Relaxed structures: TiC on ZnS(110)

The contact is strained to fit the semiconductor's face, in one or more orientations, and the learned potential PET-MAD chose the terminations. DFT then relaxed each cell, with the semiconductor's middle held.

A periodic cell with two interfaces (C50S60Ti60Zn53), relaxed in r2SCAN:
223
Lattice="0 5.388 0 -15.2396 0 0 4.557 0.1257 41.4021" pbc="T T T"
Zn -13.335 2.694 0
Zn -9.525 2.694 0
Zn -5.715 2.694 0
Zn -1.905 2.694 0
S -11.43 4.041 0
S -7.62 4.041 0
S -3.81 4.041 0
S 0 4.041 0
S -13.335 1.347 1.905
S -9.525 1.347 1.905
S -5.715 1.347 1.905
S -1.905 1.347 1.905
Zn -11.43 5.388 1.905
Zn -7.62 5.388 1.905
Zn -3.81 5.388 1.905
Zn 0 5.388 1.905
Zn -13.335 2.694 3.81
Zn -9.525 2.694 3.81
Zn -5.715 2.694 3.81
Zn -1.905 2.694 3.81
S -11.43 4.041 3.81
S -7.62 4.041 3.81
S -3.81 4.041 3.81
S 0 4.041 3.81
S -13.334 1.321 5.683
S -9.507 1.341 5.717
S -5.72 1.349 5.719
S -1.916 1.333 5.698
Zn -11.409 5.391 5.72
Zn -3.834 5.37 5.748
Zn -0.015 5.389 5.71
Zn -7.598 5.349 5.761
Zn -13.355 2.699 7.531
Zn -9.533 2.717 7.606
Zn -1.913 2.708 7.566
S -11.459 4.016 7.629
S -0.001 4.029 7.62
Zn -5.667 2.634 7.692
S -7.605 4.018 7.712
S -3.789 4.038 7.676
S -13.377 1.347 9.415
S -9.645 1.274 9.425
S -1.839 1.345 9.441
Zn -7.539 0.219 9.451
Zn 0.003 5.341 9.526
S -5.596 1.368 9.578
Zn -11.543 5.307 9.55
Zn -3.77 5.389 9.61
Zn -10.169 2.011 11.545
Zn -13.531 2.094 11.561
Zn -1.557 2.147 11.554
S -12.043 4.514 11.828
S 0.102 4.505 11.807
S -2.991 4.46 11.862
S -5.938 4.537 12.029
S -9.049 4.553 11.978
S -7.524 1.916 12.058
Ti -13.59 0.094 13.565
Ti -10.531 0.069 13.629
Ti -7.487 0.132 13.629
Ti -1.43 0.113 13.56
Ti -4.465 5.405 13.65
Ti -12.023 2.812 13.661
Ti -8.974 2.823 13.729
Ti -6.032 2.811 13.689
Ti -2.929 2.821 13.725
Ti 0.122 2.817 13.652
C -12.072 1.018 14.692
C -2.921 1.017 14.71
C 0.123 1.013 14.669
C -13.585 3.721 14.685
C -1.413 3.72 14.7
C -9.03 0.996 14.772
C -5.959 0.994 14.76
C -10.556 3.722 14.756
C -7.482 3.683 14.788
C -4.445 3.717 14.763
Ti 1.647 1.896 16.05
Ti -10.543 1.889 16.086
Ti -7.494 1.886 16.114
Ti -4.452 1.879 16.09
Ti -1.396 1.888 16.071
Ti -12.074 4.605 16.069
Ti -9.022 4.613 16.109
Ti -5.976 4.599 16.112
Ti -2.92 4.609 16.086
Ti 0.127 4.621 16.053
C -1.393 0.114 17.241
C 1.642 0.114 17.235
C -12.078 2.803 17.247
C 0.123 2.809 17.232
C -10.553 0.108 17.262
C -7.493 0.104 17.279
C -4.438 0.107 17.272
C -9.025 2.799 17.272
C -5.965 2.797 17.274
C -2.913 2.801 17.259
Ti -12.076 1.009 18.519
Ti -9.024 1.005 18.54
Ti -5.965 1.002 18.544
Ti -2.917 1.009 18.532
Ti 0.126 1.009 18.523
Ti -10.553 3.696 18.523
Ti -7.496 3.694 18.539
Ti -4.437 3.696 18.532
Ti -1.393 3.699 18.515
Ti 1.642 3.7 18.511
C 1.641 1.906 19.746
C -12.077 4.597 19.747
C 0.123 4.602 19.748
C -10.551 1.903 19.75
C -7.493 1.902 19.758
C -4.437 1.905 19.76
C -1.393 1.904 19.754
C -9.023 4.597 19.755
C -5.964 4.596 19.759
C -2.914 4.6 19.757
Ti -10.55 0.105 20.965
Ti -7.492 0.104 20.971
Ti -4.439 0.107 20.982
Ti -1.398 0.107 20.975
Ti 1.645 0.107 20.972
Ti -12.074 2.803 20.973
Ti -9.019 2.802 20.971
Ti -5.962 2.803 20.983
Ti -2.917 2.806 20.988
Ti 0.121 2.808 20.983
C -12.076 1.004 22.241
C -9.023 1.005 22.234
C -5.961 1.008 22.242
C -10.55 3.696 22.239
C -7.489 3.698 22.238
C 1.64 3.7 22.248
C -2.914 1.012 22.26
C 0.121 1.006 22.261
C -4.437 3.703 22.255
C -1.396 3.704 22.262
Ti -10.536 1.89 23.392
Ti -7.49 1.885 23.399
Ti -4.444 1.905 23.427
Ti -1.406 1.895 23.43
Ti 1.651 1.903 23.413
Ti -12.067 4.61 23.427
Ti -9.017 4.601 23.399
Ti -5.97 4.615 23.419
Ti -2.925 4.622 23.44
Ti 0.126 4.625 23.434
C -10.545 0.094 24.739
C -7.482 0.103 24.734
C -9.022 2.805 24.729
C -5.952 2.791 24.747
C -4.439 0.11 24.802
C -1.407 0.117 24.804
C 1.639 0.087 24.802
C -12.095 2.79 24.764
C -2.925 2.819 24.799
C 0.143 2.799 24.804
Ti -12.055 1.059 25.849
Ti -10.474 3.662 25.827
Ti -7.52 3.667 25.797
Ti -4.488 3.709 25.844
Ti -1.43 3.698 25.813
Ti 1.657 3.658 25.843
Ti -9.028 0.958 25.871
Ti -2.907 1.048 25.915
Ti -5.97 1.056 25.858
Ti 0.139 1.052 25.908
S -8.982 4.558 27.449
S -10.589 1.908 27.482
S -7.475 1.874 27.538
S 1.696 1.893 27.532
S -4.459 1.992 27.648
S -1.342 2.048 27.624
Zn -2.915 4.697 27.939
Zn -6.386 4.848 27.962
S 0.707 4.294 29.815
Zn -4.865 2.742 29.971
Zn -1.04 2.855 29.951
S -10.778 4.243 29.986
S -6.767 4.097 30.094
S -3.019 4.134 30.116
Zn -8.872 3.066 30.164
Zn 2.554 3.061 30.212
S -8.778 1.459 31.841
S -1.134 1.485 31.838
Zn 0.724 5.456 31.786
Zn -10.727 0.125 31.862
Zn -6.851 0.154 31.917
S -4.937 1.451 31.883
S 2.605 1.465 31.873
Zn -3.015 0.163 31.955
Zn -8.799 2.81 33.765
Zn -4.965 2.842 33.779
Zn -1.129 2.819 33.76
Zn 2.641 2.816 33.773
S -10.69 4.169 33.794
S -6.883 4.163 33.794
S -3.047 4.162 33.809
S 0.749 4.18 33.766
Zn -10.688 0.123 35.686
Zn -6.878 0.13 35.691
Zn -3.056 0.137 35.698
Zn 0.749 0.122 35.675
S -8.781 1.475 35.683
S -4.969 1.477 35.68
S -1.153 1.479 35.68
S 2.65 1.475 35.689
Zn -8.778 2.82 37.592
Zn -4.968 2.82 37.592
Zn -1.158 2.82 37.592
Zn 2.652 2.82 37.592
S -10.683 4.167 37.592
S -6.873 4.167 37.592
S -3.063 4.167 37.592
S 0.747 4.167 37.592
Zn -10.683 0.126 39.497
Zn -6.873 0.126 39.497
Zn -3.063 0.126 39.497
Zn 0.747 0.126 39.497
S -8.778 1.473 39.497
S -4.968 1.473 39.497
S -1.158 1.473 39.497
S 2.652 1.473 39.497

A periodic cell with two interfaces (C60S69Ti72Zn59), relaxed in r2SCAN:
260
Lattice="-7.6198 5.388 0 -3.8099 -10.776 0 0.9435 0.9302 39.1936" pbc="T T T"
Zn -5.715 -8.082 0
S -7.62 -6.735 0
S -3.81 -6.735 0
Zn -9.525 -2.694 0
Zn -5.715 -2.694 0
Zn -1.905 -2.694 0
S -7.62 -1.347 0
S -3.81 -1.347 0
Zn -5.715 2.694 0
S -7.62 4.041 0
Zn -7.62 -5.388 1.905
Zn -3.81 -5.388 1.905
S -9.525 -4.041 1.905
S -5.715 -4.041 1.905
S -1.905 -4.041 1.905
Zn -7.62 0 1.905
Zn -3.81 0 1.905
Zn 0 0 1.905
S -5.715 1.347 1.905
S -1.905 1.347 1.905
Zn -5.715 -8.082 3.81
S -7.62 -6.735 3.81
S -3.81 -6.735 3.81
Zn -9.525 -2.694 3.81
Zn -5.715 -2.694 3.81
Zn -1.905 -2.694 3.81
S -7.62 -1.347 3.81
S -3.81 -1.347 3.81
Zn -5.715 2.694 3.81
S -7.62 4.041 3.81
Zn -7.616 -5.379 5.69
Zn -3.803 -5.335 5.676
S -9.526 -4.063 5.673
S -5.723 -4.024 5.74
S -1.876 -4.021 5.72
Zn -7.592 -0.011 5.727
Zn -3.87 -0.031 5.738
S -1.922 1.271 5.659
S -5.731 1.367 5.741
Zn 0.009 -0.051 5.76
Zn -5.753 -8.022 7.405
Zn -9.415 -2.6 7.448
S -7.697 -6.801 7.544
S -3.788 -6.811 7.492
Zn -1.925 -2.611 7.582
S -3.865 -1.375 7.684
S -7.539 -1.302 7.702
Zn -5.764 2.592 7.746
Zn -5.732 -2.839 7.779
S -7.619 4.09 7.783
S -9.361 -3.927 9.325
S -1.956 1.525 9.347
Zn -3.88 -5.555 9.39
Zn -7.662 -5.503 9.419
S -2.064 -4.107 9.351
Zn -3.813 0.107 9.452
Zn -7.609 0.192 9.529
Zn 0.038 0.349 9.484
S -5.746 -4.301 9.589
S -5.673 1.375 9.696
Zn -6.031 -8.369 11.445
Zn -2.718 -3.419 11.428
Zn -8.7 -3.244 11.415
S -3.622 -6.718 11.736
S -8.392 -6.441 11.719
S -2.895 -0.559 11.805
S -3.635 -10.048 11.9
S -5.629 -2.146 11.915
S -8.092 -0.27 11.877
S -7.754 2.925 11.882
Ti -4.343 -8.397 13.543
Ti -9.452 -4.837 13.535
Ti -3.802 -2.095 13.545
Ti -9.19 -1.624 13.546
Ti -0.905 -0.804 13.489
Ti -6.003 2.854 13.522
Ti -6.958 -6.652 13.584
Ti -4.051 -5.271 13.593
Ti -6.598 -3.444 13.601
Ti -6.33 -0.421 13.563
Ti -3.394 0.979 13.602
Ti -8.748 1.49 13.55
C -5.107 -6.741 14.603
C -2.295 -5.417 14.601
C -7.663 -4.987 14.602
C -4.832 -3.618 14.623
C -10.211 -3.183 14.591
C -1.956 -2.277 14.608
C -7.357 -1.833 14.614
C -4.491 -0.478 14.617
C -1.648 0.871 14.599
C -7.012 1.322 14.593
C -4.157 2.671 14.578
C -6.702 4.442 14.584
Ti -5.244 1.156 15.946
Ti -3.644 -10.067 15.952
Ti -6.18 -8.274 15.959
Ti -3.336 -6.923 15.967
Ti -8.736 -6.471 15.954
Ti -5.875 -5.126 15.957
Ti -3.001 -3.756 15.953
Ti -8.433 -3.339 15.957
Ti -5.554 -1.983 15.982
Ti -2.686 -0.648 15.958
Ti -8.095 -0.178 15.973
Ti -7.773 2.967 15.951
C -4.387 -8.423 17.108
C -6.931 -6.624 17.107
C -4.073 -5.277 17.112
C -9.473 -4.826 17.11
C -1.212 -3.926 17.111
C -6.616 -3.482 17.116
C -3.753 -2.133 17.112
C -9.154 -1.681 17.108
C -0.893 -0.783 17.102
C -6.301 -0.331 17.111
C -3.436 1.014 17.111
C -5.973 2.806 17.106
Ti -5.135 -6.777 18.371
Ti -2.277 -5.428 18.372
Ti -7.674 -4.979 18.371
Ti -4.816 -3.636 18.369
Ti -10.217 -3.187 18.373
Ti -1.954 -2.286 18.372
Ti -7.36 -1.839 18.372
Ti -4.492 -0.483 18.371
Ti -1.637 0.856 18.367
Ti -7.039 1.312 18.367
Ti -4.18 2.653 18.364
Ti -6.716 4.452 18.372
C -3.65 -10.07 19.586
C -6.19 -8.273 19.583
C -3.336 -6.928 19.581
C -8.731 -6.477 19.58
C -5.874 -5.134 19.582
C -3.019 -3.785 19.582
C -8.416 -3.336 19.585
C -5.558 -1.986 19.581
C -2.699 -0.641 19.582
C -8.098 -0.193 19.582
C -5.236 1.155 19.58
C -7.778 2.953 19.58
Ti -4.393 -8.43 20.794
Ti -6.931 -6.631 20.792
Ti -4.08 -5.286 20.785
Ti -9.472 -4.826 20.795
Ti -1.217 -3.932 20.787
Ti -6.62 -3.486 20.796
Ti -3.758 -2.141 20.786
Ti -9.153 -1.696 20.796
Ti -0.901 -0.789 20.789
Ti -6.302 -0.349 20.782
Ti -3.436 1.005 20.79
Ti -5.981 2.799 20.788
C -7.358 -1.846 22.042
C -4.498 -0.498 22.049
C -7.045 1.305 22.037
C -4.178 2.645 22.049
C -5.131 -6.786 22.062
C -2.286 -5.439 22.062
C -7.671 -4.987 22.058
C -4.819 -3.644 22.053
C -10.218 -3.187 22.067
C -1.964 -2.296 22.057
C -1.643 0.85 22.06
C -6.721 4.448 22.058
Ti -3.34 -6.942 23.193
Ti -5.871 -5.131 23.202
Ti -3.025 -3.787 23.193
Ti -5.557 -2 23.202
Ti -2.702 -0.651 23.203
Ti -8.099 -0.193 23.19
Ti 0.158 0.697 23.214
Ti -5.239 1.146 23.185
Ti -2.371 2.488 23.224
Ti -7.791 2.948 23.205
Ti -4.927 4.305 23.18
Ti -8.41 -3.345 23.251
C -6.331 -0.349 24.469
C -5.969 2.777 24.536
C -4.402 -8.428 24.593
C -6.941 -6.655 24.568
C -4.084 -5.287 24.567
C -9.474 -4.847 24.566
C -1.201 -3.937 24.56
C -6.624 -3.478 24.58
C -3.78 -2.123 24.58
C -9.098 -1.714 24.608
C -0.915 -0.795 24.57
C -3.455 0.964 24.572
Ti -4.237 2.679 25.548
Ti -2.701 -8.573 25.643
Ti -2.315 -5.46 25.603
Ti -7.634 -5.082 25.615
Ti -4.829 -3.682 25.643
Ti -2.032 -2.329 25.618
Ti -7.28 -1.765 25.572
Ti -4.503 -0.468 25.603
Ti -1.639 0.735 25.638
Ti -7.029 1.297 25.552
Ti -6.665 4.476 25.636
Ti -5.073 -6.724 25.658
S -3.258 -6.937 27.248
S -2.896 -3.817 27.248
S -4.867 4.131 27.237
S -5.956 -5.022 27.313
S -2.854 -0.483 27.331
S 0.188 0.63 27.296
S -6.705 -0.198 27.4
Zn -7.953 3.093 27.748
S -8.585 -3.077 29.46
S -4.892 -8.397 29.683
S -4.835 -2.86 29.696
S -4.782 2.137 29.66
Zn -2.941 -9.544 29.801
Zn -2.952 -4.084 29.826
S -0.817 -3.123 29.81
Zn -6.585 0.794 29.773
Zn -6.648 -4.208 29.862
Zn -2.853 1.07 30.042
Zn -8.634 -1.835 31.421
S -6.722 -5.792 31.541
S -2.874 -5.762 31.461
Zn -4.788 3.564 31.468
S -6.637 5.016 31.512
Zn -4.802 -7.105 31.551
S -6.73 -0.497 31.644
Zn -4.799 -1.787 31.68
Zn -0.876 -1.71 31.669
S -2.846 -0.494 31.684
Zn -2.861 -4.496 33.441
S -8.605 -3.083 33.447
S -4.761 -8.47 33.478
Zn -10.481 -4.451 33.465
Zn -6.724 -4.464 33.464
S -4.779 -3.165 33.537
S -0.958 -3.126 33.507
Zn -6.67 0.934 33.48
Zn -2.857 0.966 33.507
S -4.776 2.293 33.469
Zn -4.771 -7.152 35.384
S -6.676 -5.805 35.384
S -2.866 -5.805 35.384
Zn -8.581 -1.764 35.384
Zn -4.771 -1.764 35.384
Zn -0.961 -1.764 35.384
S -6.676 -0.417 35.384
S -2.866 -0.417 35.384
Zn -4.771 3.624 35.384
S -6.676 4.971 35.384
S -4.771 -8.499 37.289
Zn -10.486 -4.458 37.289
Zn -6.676 -4.458 37.289
Zn -2.866 -4.458 37.289
S -8.581 -3.111 37.289
S -4.771 -3.111 37.289
S -0.961 -3.111 37.289
Zn -6.676 0.93 37.289
Zn -2.866 0.93 37.289
S -4.771 2.277 37.289

A periodic cell with two interfaces (C23S30Ti27Zn26), relaxed in r2SCAN:
106
Lattice="0 5.388 0 -7.6198 0 0 -2.0193 2.6244 40.8264" pbc="T T T"
Zn -5.715 2.694 0
Zn -1.905 2.694 0
S -3.81 4.041 0
S 0 4.041 0
S -5.715 1.347 1.905
S -1.905 1.347 1.905
Zn -7.62 5.388 1.905
Zn -3.81 5.388 1.905
Zn -5.715 2.694 3.81
Zn -1.905 2.694 3.81
S -7.62 4.041 3.81
S -3.81 4.041 3.81
S -5.717 1.35 5.712
S -1.907 1.362 5.732
Zn -7.634 5.392 5.715
Zn -3.8 5.396 5.693
Zn -5.759 2.746 7.597
S -3.79 4.008 7.592
S -7.646 4.069 7.631
Zn -1.859 2.642 7.716
Zn -3.683 5.684 9.109
S -5.708 1.293 9.417
Zn -7.731 5.422 9.556
S -1.901 1.464 9.701
Zn -5.942 2.494 11.314
S -7.378 4.218 11.459
S -4.304 3.304 12.733
S -7.161 1.489 13.112
Ti -3.177 1.327 13.645
Ti -0.885 3.496 13.588
Ti -5.876 5.013 13.563
C -2.038 5.11 13.648
C -7.089 4.177 14.912
C -4.578 5.951 14.904
C -2.052 2.376 14.958
Ti -5.869 2.326 15.111
Ti -3.241 4.202 15.113
Ti -0.818 5.961 15.116
C -7.096 1.49 16.5
C -4.582 3.256 16.502
Ti -3.317 1.494 16.592
Ti -8.378 3.266 16.601
Ti -5.83 5.035 16.566
C -2.03 5.055 16.555
C -2.029 2.37 18.043
C -7.108 4.167 18.037
C -4.575 5.96 18.038
Ti -5.835 2.364 18.076
Ti -3.302 4.169 18.077
Ti -8.383 5.96 18.083
C -7.109 1.469 19.566
Ti -3.302 1.472 19.572
Ti -8.377 3.269 19.568
C -4.57 3.267 19.568
Ti -5.838 5.059 19.562
C -2.029 5.063 19.576
Ti -5.839 2.36 21.064
C -2.027 2.367 21.095
C -7.11 4.166 21.099
Ti -3.299 4.169 21.062
Ti -8.376 5.967 21.068
C -4.57 5.962 21.091
Ti -3.302 1.479 22.537
Ti -8.376 3.276 22.546
C -7.103 1.476 22.605
C -4.568 3.28 22.627
Ti -5.836 5.047 22.552
C -2.032 5.046 22.629
Ti -5.879 2.341 24.046
Ti -3.282 4.176 24.013
Ti -8.343 5.994 24.07
C -2.047 2.36 24.177
C -7.105 4.162 24.198
C -4.564 5.971 24.181
Ti -8.266 3.173 25.537
Ti -5.984 5.158 25.548
Ti -3.303 6.851 25.451
C -7.105 6.847 25.604
S -2.054 5.072 26.028
S -4.502 3.281 26.158
Zn -6.309 2.03 27.358
S -7.179 4.137 27.583
S -1.979 6.755 29.253
Zn -7.817 5.314 29.446
S -5.82 6.625 29.474
Zn -3.813 5.613 29.781
Zn -1.974 2.557 31.225
Zn -5.851 2.68 31.286
S -3.889 3.943 31.323
S -7.756 3.972 31.342
Zn -7.734 5.331 33.223
Zn -3.917 5.314 33.228
S -5.82 6.673 33.196
S -2.021 6.666 33.204
Zn -5.829 2.617 35.102
Zn -2.016 2.623 35.101
S -7.73 3.968 35.122
S -3.925 3.964 35.124
Zn -7.734 5.318 37.017
Zn -3.924 5.318 37.017
S -5.829 6.665 37.017
S -2.019 6.665 37.017
Zn -5.829 2.624 38.922
Zn -2.019 2.624 38.922
S -7.734 3.971 38.922
S -3.924 3.971 38.922
